Relaxed structures: Pm-3n Nb3Sn(100) on Cmce Bi2TeO6(010)

1 cell of Nb3Sn(100) on 1 of Bi2TeO6(010), with [001] along [100]; the film is strained by +1.6% and +1.3% in the plane and −1.0% along its normal. The learned potential PET-MAD placed the film on the substrate, for up to three pairs of terminations. DFT then relaxed up to 6 Å on each side of the interface, with the rest of the substrate held and the rest of the film rigid, and the same atoms of each slab alone.

The interface (12 Bi, 15 Nb, 36 O, 5 Sn and 6 Te atoms), relaxed in r2SCAN+rVV10:
74
Lattice="5.362 0 0 0 5.3732 0 0 0 51.84" pbc="T T F"
O 1.271 0.973 6.746
O 3.954 1.718 6.744
Bi 2.907 0.309 7.795
Bi 0.225 2.377 7.803
O 5.21 0.562 9.068
O 2.529 2.119 9.071
O 4.227 3.772 10.386
O 1.545 4.286 10.386
Te 5.325 0.004 10.877
Te 2.643 2.679 10.878
O 3.744 1.099 11.344
O 1.063 1.587 11.341
O 2.681 3.08 12.714
O 0 4.98 12.714
Bi 0 2.739 13.729
Bi 2.681 5.321 13.729
O 1.341 1.343 15.034
O 4.021 1.343 15.034
O 1.341 4.03 14.996
O 4.021 4.03 14.996
Bi 0 0.052 16.302
Bi 2.681 2.635 16.302
O 2.681 0.393 17.316
O 0 2.293 17.316
O 1.341 4.03 18.696
O 4.021 4.03 18.696
Te 2.681 0 19.138
Te 0 2.687 19.138
O 1.341 1.343 19.58
O 4.021 1.343 19.58
O 0 3.08 20.96
O 2.681 4.98 20.96
Bi 2.681 2.739 21.974
Bi 0 5.321 21.974
O 1.341 4.03 23.242
O 4.021 4.03 23.242
O 1.341 1.343 23.28
O 4.021 1.343 23.28
Bi 2.681 0.052 24.548
Bi 0 2.635 24.548
O 0 0.393 25.562
O 2.681 2.293 25.562
O 4.31 3.765 26.972
O 1.675 4.314 27.154
Te 2.723 2.658 27.409
Te 0.063 5.364 27.398
O 3.756 1.01 27.766
O 1.139 1.58 27.862
O 2.913 3.076 29.268
O 5.282 4.937 29.273
Bi 3.219 5.111 29.85
O 3.926 4.293 31.802
Bi 5.195 2.371 31.855
O 1.331 0.158 32.972
Nb 3.249 0.259 33.097
Nb 0.756 1.56 34.595
Sn 3.393 2.858 34.599
Nb 0.758 4.25 34.573
Nb 3.531 0.16 35.741
Nb 4.804 2.844 37.148
Sn 0.798 0.167 37.178
Nb 2.101 2.857 37.186
Nb 3.46 0.143 38.497
Nb 0.802 1.509 39.783
Sn 3.484 2.837 39.782
Nb 0.803 4.167 39.783
Nb 3.487 0.15 41.105
Sn 0.807 0.149 42.294
Nb 2.128 2.839 42.448
Nb 4.842 2.835 42.448
Nb 3.488 0.151 43.813
Nb 0.802 1.426 44.808
Nb 0.802 4.253 44.809
Sn 3.487 2.836 45.127

The strained slab of Pm-3n Nb3Sn(100) alone (15 Nb and 5 Sn atoms), relaxed in r2SCAN+rVV10:
20
Lattice="5.362 0 0 0 5.3732 0 0 0 25.6" pbc="T T F"
Nb 3.378 0.168 6.929
Sn 3.482 2.854 7.967
Nb 0.799 1.474 8.185
Nb 0.798 4.233 8.184
Nb 3.466 0.167 9.34
Nb 2.109 2.854 10.649
Nb 4.83 2.854 10.665
Sn 0.787 0.167 10.754
Nb 3.468 0.167 12.038
Nb 0.784 1.526 13.31
Sn 3.466 2.853 13.309
Nb 0.785 4.184 13.31
Nb 3.469 0.167 14.632
Sn 0.789 0.166 15.822
Nb 2.11 2.855 15.975
Nb 4.824 2.852 15.976
Nb 3.47 0.167 17.34
Nb 0.784 1.443 18.335
Nb 0.784 4.269 18.337
Sn 3.469 2.852 18.654

The interface (12 Bi, 15 Nb, 36 O, 5 Sn and 6 Te atoms), relaxed in r2SCAN+rVV10:
74
Lattice="5.362 0 0 0 5.3732 0 0 0 51.84" pbc="T T F"
O 1.271 0.973 6.744
O 3.954 1.718 6.742
Bi 2.907 0.309 7.793
Bi 0.225 2.377 7.801
O 5.21 0.562 9.066
O 2.529 2.119 9.069
O 4.227 3.772 10.385
O 1.545 4.286 10.384
Te 5.325 0.004 10.875
Te 2.643 2.679 10.876
O 3.744 1.099 11.342
O 1.063 1.587 11.339
O 2.681 3.08 12.713
O 0 4.98 12.713
Bi 0 2.739 13.727
Bi 2.681 5.321 13.727
O 1.341 1.343 15.033
O 4.021 1.343 15.033
O 1.341 4.03 14.994
O 4.021 4.03 14.994
Bi 0 0.052 16.3
Bi 2.681 2.635 16.3
O 2.681 0.393 17.314
O 0 2.293 17.314
O 1.341 4.03 18.695
O 4.021 4.03 18.695
Te 2.681 0 19.136
Te 0 2.687 19.136
O 1.341 1.343 19.578
O 4.021 1.343 19.578
O 0 3.08 20.958
O 2.681 4.98 20.958
Bi 2.681 2.739 21.972
Bi 0 5.321 21.972
O 1.341 4.03 23.24
O 4.021 4.03 23.24
O 1.341 1.343 23.278
O 4.021 1.343 23.278
Bi 2.681 0.052 24.546
Bi 0 2.635 24.546
O 0 0.393 25.56
O 2.681 2.293 25.56
O 4.424 3.686 26.917
O 1.876 4.441 27.038
Te 2.762 2.774 27.391
Te 0.055 5.335 27.377
O 3.76 1.275 28.023
O 1.166 2.038 28.109
O 3.254 3.406 29.296
O 0.499 4.5 29.809
Bi 5.149 2.543 30.014
Bi 2.389 4.861 30.623
O 1.69 3.249 31.902
O 4.295 3.467 31.979
Nb 0.285 3.334 33.533
Nb 2.985 3.22 33.563
Sn 1.595 0.623 33.66
Nb 4.294 0.625 34.801
Sn 4.319 3.309 36.146
Nb 1.632 1.98 36.169
Nb 1.639 4.617 36.171
Nb 4.308 0.621 37.444
Sn 1.628 0.619 38.767
Nb 0.305 3.302 38.766
Nb 2.954 3.309 38.766
Nb 4.308 0.619 40.077
Sn 4.309 3.305 41.309
Nb 1.626 1.98 41.434
Nb 1.627 4.634 41.437
Nb 4.309 0.62 42.737
Nb 0.216 3.313 43.893
Nb 3.043 3.311 43.894
Sn 1.627 0.624 44.199
Nb 4.307 0.625 45.142

The strained slab of Pm-3n Nb3Sn(100) alone (15 Nb and 5 Sn atoms), relaxed in r2SCAN+rVV10:
20
Lattice="5.362 0 0 0 5.3732 0 0 0 25.6" pbc="T T F"
Sn 1.602 0.647 6.921
Nb 0.27 3.333 7.248
Nb 2.937 3.335 7.239
Nb 4.283 0.656 8.261
Nb 1.602 2.009 9.632
Nb 1.602 4.681 9.641
Sn 4.282 3.346 9.745
Nb 4.282 0.66 10.971
Sn 1.601 0.663 12.285
Nb 0.277 3.345 12.284
Nb 2.927 3.352 12.284
Nb 4.28 0.663 13.595
Sn 4.282 3.348 14.827
Nb 1.599 2.024 14.953
Nb 1.599 4.678 14.955
Nb 4.282 0.663 16.256
Nb 0.188 3.357 17.411
Nb 3.016 3.354 17.412
Sn 1.6 0.668 17.717
Nb 4.28 0.669 18.66
